Relaxed structures: amorphous La51Ti27Zr22 oxide

A learned potential made each cell by melting and quenching, and DFT then relaxed it at 0 K.

A cell of the glass, with its volume free (La18O63Ti10Zr8), relaxed in r2SCAN+rVV10:
99
Lattice="11.1955 0 0 0 11.1955 0 0 0 11.1955" pbc="T T T"
O 8.838 2.904 0.271
O 7.138 9.942 0.374
O 1.846 10.67 0.525
O 2.682 2.097 0.823
O 0.661 8.378 0.947
La 8.69 0.301 0.991
O 5.054 5.896 1.112
O 8.765 7.968 1.129
O 9.625 5.401 1.197
O 4.682 9.679 1.244
O 2.26 5.224 1.474
Ti 0.899 1.633 1.595
O 5.77 2.024 1.583
O 10.827 0.183 1.667
La 3.487 7.611 1.662
La 4.427 3.841 1.912
La 7.242 6.325 1.885
Zr 10.393 7.4 2.128
La 3.973 0.473 2.178
Ti 0.997 10.042 2.237
O 0.172 3.156 2.306
Zr 9.251 3.461 2.314
Ti 6.372 9.517 2.259
O 8.101 10.04 2.746
O 5.85 7.897 2.828
O 1.723 0.501 2.898
O 8.527 1.715 2.954
O 7.535 4.309 2.966
O 2.399 9.173 3.096
O 10.875 9.078 3.25
O 2.676 3.146 3.268
Ti 1.678 4.922 3.267
O 0.37 6.225 3.285
O 5.681 10.658 3.502
O 3.013 6.121 3.749
O 8.908 6.846 3.707
O 4.917 3.88 4.304
La 6.753 2.405 4.477
O 9.789 3.816 4.496
La 9.187 10.38 4.694
O 4.386 1.356 4.798
La 1.31 7.94 4.909
O 10.649 0.947 4.984
Ti 3.225 2.74 4.991
O 1.229 4.207 5.002
Ti 0.001 2.636 5.244
Zr 9 5.574 5.206
La 4.528 5.785 5.514
O 1.815 1.768 5.633
O 5.597 7.859 5.704
La 4.869 10.336 5.659
O 7.324 4.372 5.889
O 10.934 9.27 6.013
O 2.676 9.593 6.224
O 6.967 0.535 6.322
O 10.579 6.275 6.262
O 2.475 6.633 6.449
O 7.861 9.224 6.391
O 3.446 3.848 6.631
La 0.96 11.114 6.783
O 10.959 2.809 7.012
O 8.002 6.586 7
Ti 6.603 8.038 7.164
La 1.043 4.923 7.285
O 9.541 11.185 7.489
La 9.803 8.123 7.735
O 5.288 9.302 7.794
Ti 7.82 10.911 7.763
Zr 7.136 4.805 7.854
O 5.61 6.363 8.12
O 5.675 3.403 8.196
La 3.06 8.068 8.182
Ti 3.837 3.706 8.469
O 8.633 3.797 8.648
O 7.668 9.143 8.836
O 2.538 2.503 8.921
O 2.921 5.27 8.885
O 0.756 8.198 8.85
La 10.068 1.883 9.087
O 0.625 0.141 9.15
O 7.701 0.797 9.307
O 2.829 10.131 9.372
O 10.998 4.529 9.562
O 9.124 6.903 9.821
La 5.262 9.809 10.147
Zr 2.485 0.818 10.18
O 7.05 4.954 10.271
Zr 5.18 6.027 10.251
Zr 0.606 9.552 10.307
O 4.532 0.839 10.369
La 6.366 2.455 10.442
Zr 9.203 4.955 10.4
O 3.885 7.59 10.426
O 9.815 9.681 10.403
O 4.424 4.009 10.461
Ti 8.201 8.437 10.593
La 1.692 4.111 10.809
O 6.587 7.521 10.757
O 0.494 1.973 10.936

A cell of the glass, with its volume free (La18O61Ti9Zr8), relaxed in r2SCAN+rVV10:
96
Lattice="11.1581 0 0 0 11.1581 0 0 0 11.1581" pbc="T T T"
La 2.39 9.137 0.105
O 6.43 1.189 0.277
O 10.208 0.391 0.413
O 1.936 6.855 0.43
O 11.037 4.894 0.854
O 5.588 6.189 0.911
O 2.715 3.226 1.005
O 0.095 8.953 0.966
Zr 0.064 6.872 1.284
O 9.105 6.947 1.3
La 5.417 10.627 1.425
La 8.308 1.399 1.5
O 1.548 0.371 1.599
La 0.466 2.921 1.782
O 8.342 3.704 2.118
O 8.868 10.038 2.208
Zr 10.88 10.616 2.157
O 3.446 9.418 2.414
O 4.128 0.992 2.707
La 7.368 6.691 2.675
O 6.408 8.903 2.817
O 10.335 1.296 3.032
O 0.629 7.008 3.212
O 7.083 0.45 3.446
La 3.588 3.099 3.426
Zr 2.571 11.029 3.363
O 1.44 4.057 3.509
Ti 7.659 9.801 3.749
Ti 7.886 3.598 3.878
O 0.658 10.098 3.878
O 3.885 5.4 4.028
O 6.04 3.487 4.211
Zr 1.759 5.851 4.431
O 8.177 5.233 4.458
O 8.526 8.217 4.473
O 1.886 1.415 4.615
La 4.393 8.489 4.564
O 6.072 6.913 4.738
O 3.791 10.746 5.123
O 8.748 2.676 5.164
La 10.961 8.322 5.293
O 6.578 9.775 5.344
O 2.411 7.604 5.388
La 6.043 1.06 5.536
La 10.673 1.163 5.48
Zr 5.449 5.106 5.455
O 0.227 5.864 5.669
O 3.974 2.575 5.864
O 9.419 10.315 6.029
Zr 7.325 8.041 6.303
Zr 2.864 0.905 6.453
La 9.486 4.751 6.493
O 3.8 5.279 6.601
O 6.96 6.03 6.841
O 1.169 10.852 6.755
O 0.023 3.169 6.897
O 9.285 7.249 7.012
O 5.053 8.188 7.023
O 5.9 3.751 7.23
O 7.357 0.698 7.375
O 4.528 0.587 7.629
O 0.785 7.933 7.619
Zr 3.912 3.599 7.849
La 3.057 7.129 7.81
Ti 8.733 10.669 7.754
O 10.126 0.846 8.018
O 2.288 2.284 8.018
O 7.513 9.163 7.988
Ti 0.861 9.989 8.335
Ti 6.642 5.234 8.421
Ti 10.476 7.287 8.428
Ti 0.776 3.685 8.456
O 10.711 5.238 8.553
O 7.999 4.065 8.724
O 10.192 9.283 8.704
O 2.55 9.391 8.731
La 5.215 9.82 8.708
O 2.332 4.758 8.841
O 5.003 5.506 9.217
La 6.849 1.966 9.323
O 8.481 0 9.696
O 4.51 2.891 9.659
O 7.41 6.457 9.717
O 0.879 11.123 9.765
Ti 10.174 1.142 9.871
O 0.361 2.686 9.942
O 4.213 7.798 10.047
O 10.334 7.151 10.252
La 2.76 1.499 10.423
O 8.983 2.463 10.557
La 9.195 4.92 10.638
Ti 5.864 7.16 10.591
O 4.032 10.746 10.716
La 8.965 9.065 10.87
O 6.552 8.823 10.985
La 3.404 5.156 11.075

A cell of the glass, with its volume free (La18O63Ti10Zr8), relaxed in r2SCAN+rVV10:
99
Lattice="11.1934 0 0 0 11.1934 0 0 0 11.1934" pbc="T T T"
O 9.054 8.763 0.225
O 9.918 6.265 0.352
La 4.841 10 0.415
O 9.731 0.079 0.508
O 3.968 2.251 0.474
O 0.738 8.676 0.516
O 6.59 8.136 0.599
O 7.818 2.336 0.811
O 1.497 5.208 0.8
O 7.323 5.498 1.089
Zr 11.008 1.763 1.221
Ti 10.528 9.506 1.252
O 10.313 3.719 1.502
Zr 8.35 7.205 1.572
O 5.936 0.804 1.738
Ti 10.871 5.492 1.659
Zr 7.996 0.407 1.762
O 4.187 5.938 1.93
La 2.431 7.697 2.034
La 3.063 3.678 2.085
O 0.224 10.883 2.167
O 3.668 10.454 2.383
O 1.292 2.148 2.531
O 9.745 8.569 2.649
La 8.062 3.754 2.846
O 9.362 1.508 2.866
O 9.417 5.765 2.893
O 0.678 6.489 2.889
O 7.539 10.397 3.289
O 7.205 7.243 3.432
O 4.349 8.145 3.5
La 1.946 0.084 3.551
O 5.573 4.328 3.605
Zr 5.396 6.419 3.564
La 5.435 0.036 3.906
O 2.023 4.478 4.072
O 3.782 2.208 4.213
O 6.685 2.01 4.295
O 1.919 8.856 4.703
La 8.527 8.899 4.71
O 9.256 3.647 4.834
La 11.002 5.48 4.837
Ti 5.392 3.082 4.931
La 9.761 1.381 5.264
O 3.687 10.642 5.343
Ti 2.333 3.308 5.362
Zr 4.006 8.573 5.464
O 4.825 6.589 5.558
O 1.5 1.558 5.717
O 10.769 9.988 5.768
O 5.914 9.159 6.029
O 6.608 3.925 6.162
O 3.853 3.802 6.286
Ti 1.071 8.888 6.325
O 8.387 11.009 6.292
O 9.109 5.827 6.384
O 0.496 7.116 6.373
O 1.149 4.14 6.536
Ti 8.435 4.139 6.65
Zr 3.022 0.718 6.817
O 5.057 1.348 6.773
O 8.723 8.413 7.007
O 2.903 8.113 7.114
O 9.521 2.791 7.205
La 2.831 5.808 7.387
La 6.595 7.028 7.435
O 1.96 10.385 7.441
Ti 9.715 10.034 7.477
La 6.376 10.867 7.773
La 5.482 3.424 8.232
O 11.092 8.962 8.207
O 10.283 0.452 8.33
O 7.724 4.674 8.327
La 10.126 6.844 8.326
O 2.671 1.736 8.546
La 0.355 2.553 8.519
O 4.947 5.836 8.535
O 8.432 10.044 8.97
O 7.291 1.792 9.22
O 1.347 6.751 9.221
O 5.969 8.949 9.164
O 2.483 4.32 9.315
O 10.836 4.693 9.395
O 7.908 7.143 9.509
La 1.942 9.01 9.561
O 4.874 0.757 9.767
Zr 8.873 0.722 9.874
Ti 1.236 5.216 10.161
Ti 7.558 8.793 10.205
Ti 2.952 1.344 10.371
O 10 2.311 10.369
O 5.911 3.833 10.523
La 8.555 4.224 10.49
O 2.721 10.811 10.762
O 1.297 1.993 10.931
La 5.298 6.232 10.945
O 7.222 10.946 11.042
Zr 5.973 1.869 11.092
O 3.603 8.011 11.125

A cell of the glass, with its volume free (La20O66Ti10Zr8), relaxed in r2SCAN+rVV10:
104
Lattice="11.474 0 0 0 11.474 0 0 0 11.474" pbc="T T T"
O 7.387 3.14 0.103
Zr 6.449 8.603 0.221
La 0.748 8.85 0.509
O 9.683 4.373 0.639
O 5.361 10.144 0.705
La 5.619 4.71 0.835
O 10.145 10.932 0.893
La 9.641 1.956 1.02
O 0.42 6.543 1.115
O 3.08 8.657 1.06
O 5.141 1.417 1.463
O 7.816 0.451 1.582
Ti 2.515 2.906 1.57
La 9.512 6.733 1.594
O 0.841 3.519 1.814
O 3.477 4.396 1.835
O 7.888 8.585 1.781
O 5.459 7.096 1.977
La 3.432 11.155 1.984
O 7.578 5.505 2.398
Ti 3.938 8.047 2.449
Zr 8.863 10.226 2.378
O 10.535 8.727 2.56
Ti 6.382 0.967 2.746
O 1.321 10.273 2.681
O 2.512 1.685 2.913
La 1.361 5.517 3.091
O 6.887 2.534 3.36
O 9.935 2.045 3.498
O 10.482 5.773 3.515
O 4.358 9.51 3.509
O 2.805 7.3 3.598
Ti 0.042 9.697 3.749
O 7.267 10.784 3.701
Zr 6.643 6.623 3.808
La 8.823 4.025 3.86
O 10.079 10.806 4.038
O 5.133 0.514 4.112
La 0.658 1.873 4.54
O 8.308 7.299 4.596
O 3.531 4.77 4.693
Ti 5.647 10.218 4.821
O 0.825 4.125 5.01
O 6.676 5.014 4.961
La 5.127 3.058 5.066
O 5.878 8.164 5.093
O 0.541 8.785 5.247
La 8.538 0.649 5.427
O 1.67 0.041 5.547
La 10.659 6.612 5.746
La 2.951 8.475 5.729
O 7.516 2.688 6.008
Ti 2.407 4.537 6.019
O 9.426 4.554 6.091
O 4.394 10.392 6.11
O 1.56 6.371 6.203
Ti 7.632 8.185 6.223
O 7.14 10.16 6.198
O 2.74 2.656 6.323
O 10.505 0.875 6.643
O 9.346 8.528 6.587
Ti 7.756 4.49 6.836
Zr 3.074 0.426 6.875
O 5.013 1.47 6.908
O 7.68 6.302 7.172
La 11.41 10.114 7.319
O 5.835 4.023 7.377
O 3.404 5.193 7.537
O 2.248 10.196 7.776
O 7.707 0.846 7.89
Ti 6.374 2.233 7.86
O 3.529 7.763 7.907
O 11.422 7.591 7.955
O 6.944 8.37 8.043
Zr 1.769 6.657 8.373
Zr 7.118 10.341 8.367
La 5.401 6.379 8.491
La 9.822 1.862 8.605
O 8.12 3.623 8.572
O 9.246 10.119 8.637
O 2.309 1.256 8.671
La 3.536 3.393 8.99
La 9.281 7.555 9.024
O 1.478 4.814 9.123
O 5.405 10.839 9.174
O 5.6 2.226 9.462
O 10.037 5.408 9.669
O 11.289 11.136 9.69
La 3.549 9.387 9.776
O 1.762 7.795 10.058
O 4.848 4.913 10.246
Zr 1.322 0.939 10.333
O 5.228 7.863 10.346
O 8.834 0.802 10.454
Zr 8.391 4.567 10.507
O 7.621 9.851 10.541
Ti 9.618 10.507 10.492
O 11.227 2.292 10.581
O 7.598 6.337 10.904
O 10.071 8.67 10.91
La 6.421 0.728 11.022
La 0.372 4.697 11.072
O 2.511 2.445 11.247
O 2.204 10.946 11.34

A cell of the glass, with its volume free (La18O63Ti10Zr8), relaxed in r2SCAN+rVV10:
99
Lattice="11.4391 0 0 0 11.4391 0 0 0 11.4391" pbc="T T T"
La 5.325 1.915 0.001
O 9.79 3.984 0.135
Ti 8.306 0.97 0.526
O 1.594 1.155 0.522
O 1.079 4.344 0.573
O 2.217 9.136 0.627
O 8.2 6.311 0.817
O 4.915 9.208 0.837
O 10.94 6.698 1.127
O 10.484 9.685 1.079
La 11.379 2.449 1.35
O 7.388 2.168 1.541
O 4.976 3.929 1.789
La 2.806 10.992 1.778
O 3.631 6.513 1.895
O 4.868 0.802 2.037
O 7.845 8.801 1.962
La 7.953 4.474 2.121
Zr 9.345 7.512 2.119
O 8.824 0.1 2.214
La 1.49 7.534 2.153
La 6.312 10.393 2.516
O 0.347 0.194 2.821
Ti 4.686 5.414 2.843
Ti 10.368 10.459 2.766
O 9.678 2.963 2.878
O 6.318 5.976 3.273
O 2.237 9.372 3.392
O 10.558 8.738 3.475
O 9.113 6.206 3.579
O 2.732 1.191 3.813
Zr 8.614 1.578 3.791
La 4.788 2.268 3.832
O 6.828 0.61 4.293
O 3.954 4.599 4.32
O 1.577 6.649 4.383
Ti 1.14 0.779 4.515
O 7.18 3.264 4.512
O 5.127 9.999 4.506
O 9.78 11.333 4.505
O 0.422 2.277 5.065
La 7.465 5.864 5.422
La 3.107 9.055 5.4
La 11.069 7.514 5.556
Zr 2.54 5.411 5.681
O 8.962 1.956 5.791
O 1.44 10.998 5.851
Zr 5.982 11.031 5.977
O 5.441 1.776 6.189
Ti 7.185 2.516 6.285
O 7.685 10.019 6.275
O 3.546 6.857 6.5
Zr 9.255 11.343 6.466
O 9.27 6.71 6.595
O 2.628 3.569 6.683
O 6.521 7.398 6.68
O 0.765 5.591 6.762
O 10.332 9.626 6.882
O 4.378 10.434 7.069
La 0.279 3.285 7.158
O 1.341 8.603 7.15
O 6.833 3.995 7.258
O 7.514 0.834 7.469
O 10.828 0.736 7.607
Zr 0.689 10.429 7.706
La 8.359 8.338 7.942
La 4.424 3.191 8.111
O 9.623 3.23 8.422
La 5.073 6.988 8.395
O 2.288 0.09 8.664
La 1.519 6.88 8.804
O 3.432 5.321 8.862
O 5.48 0.955 9.142
O 6.346 9.893 9.125
Zr 4.189 10.679 9.091
O 9.037 11.018 9.196
Ti 7.161 0.109 9.282
O 7.285 6.678 9.287
Zr 10.006 1.55 9.364
O 3.608 8.755 9.484
O 0.513 2.111 9.617
La 7.979 4.499 9.616
O 11.125 5.743 9.646
O 0.149 9.84 9.64
O 3.255 2.669 10.146
O 5.783 3.884 10.127
Ti 2.114 1.271 10.236
O 7.985 1.827 10.222
O 9.091 8.656 10.363
Ti 10.15 10.02 10.678
O 3.658 0.124 10.853
O 4.924 6.866 10.867
O 2.209 6.83 11.036
La 3.516 4.944 11.21
La 6.919 8.054 11.301
Ti 3.62 8.224 11.312
O 10.108 0.725 11.351
Ti 11.096 5.293 11.364
O 7.065 11.221 11.403

A cell of the glass, with its volume free (La18O63Ti10Zr8), relaxed in r2SCAN+rVV10:
99
Lattice="11.2321 0 0 0 11.2321 0 0 0 11.2321" pbc="T T T"
O 7.722 5.328 0.071
La 8.475 7.793 0.144
O 10.75 0.38 0.436
O 1.436 8.459 0.548
Ti 11.107 2.214 0.566
Zr 3.612 7.559 0.673
O 9.551 2.977 0.835
Ti 0.816 10.256 0.845
O 2.339 11.126 0.821
Ti 5.752 10.173 0.863
O 3.6 5.527 1.093
O 5.603 2.975 1.426
O 1.338 2.913 1.483
O 7.456 10.549 1.464
Ti 5.038 4.71 1.833
O 5 8.728 1.79
La 3.528 1.752 2.002
La 8.795 4.692 2.209
O 4.99 11.227 2.295
O 9.078 7.344 2.378
O 2.84 7.453 2.658
O 0.552 10.133 2.672
O 6.388 5.325 2.818
O 11 5.249 2.976
La 0.493 7.481 3.116
O 4.084 4.203 3.308
La 7.097 0.692 3.431
La 3.483 9.621 3.436
O 7.768 3.033 3.693
La 1.188 3.759 3.94
O 10.681 2.263 3.964
O 2.126 1.254 4.072
Zr 11.114 0.338 4.174
Ti 8.655 7.338 4.176
O 9.198 11.126 4.279
O 5.092 2.014 4.408
Zr 6.047 3.843 4.466
O 8.305 5.628 4.68
O 1.859 8.517 4.927
La 3.484 6.399 4.958
O 10.251 7.761 4.985
O 7.584 8.355 5.105
O 4.746 8.339 5.237
O 6.525 10.853 5.416
O 3.89 10.762 5.463
Zr 3.428 1.585 5.586
O 0.913 5.81 5.56
La 9.321 3.647 5.679
O 5.503 5.357 5.708
O 3.009 3.584 5.793
O 0.141 11.141 6.091
Ti 5.399 9.694 6.243
O 6.937 3.067 6.28
O 0.382 3.349 6.407
La 8.598 10.311 6.472
Zr 10.918 6.969 6.826
La 2.159 9.739 6.823
La 7.249 6.672 6.935
O 2.961 5.917 7.13
Ti 1.597 4.67 7.194
O 9.446 5.69 7.188
O 2.645 0.95 7.348
O 6.679 8.983 7.489
O 9.761 8.608 7.601
O 9.21 2.713 7.811
La 4.653 4.382 7.753
O 4.328 9.717 7.947
O 7.419 0.563 8.028
La 0.381 1.626 8.001
Ti 7.279 2.315 7.993
O 0.855 8.177 8.215
O 5.343 6.639 8.433
O 2.362 3.573 8.458
O 0.49 5.618 8.455
O 5.345 2.23 8.572
O 7.089 4.574 8.581
O 9.853 11.167 8.612
Ti 10.814 9.676 8.831
O 1.197 10.639 9.068
Zr 5.588 8.509 9.246
O 7.672 7.089 9.35
La 9.399 4.474 9.517
La 3.503 0.19 9.614
O 7.63 2.407 10.025
Ti 6.428 5.751 10.005
O 0.178 2.859 10.125
Zr 0.718 7.265 10.093
O 4.972 4.477 10.279
O 2.535 6.601 10.315
La 8.267 0.235 10.431
O 10.46 9.03 10.494
O 6.956 9.463 10.47
Zr 5.658 2.562 10.588
O 4.221 9.347 10.64
La 2.314 4.223 10.674
O 5.654 0.515 10.914
O 3.547 2.222 10.902
O 10.505 6.204 10.914
O 5.508 7.085 10.995
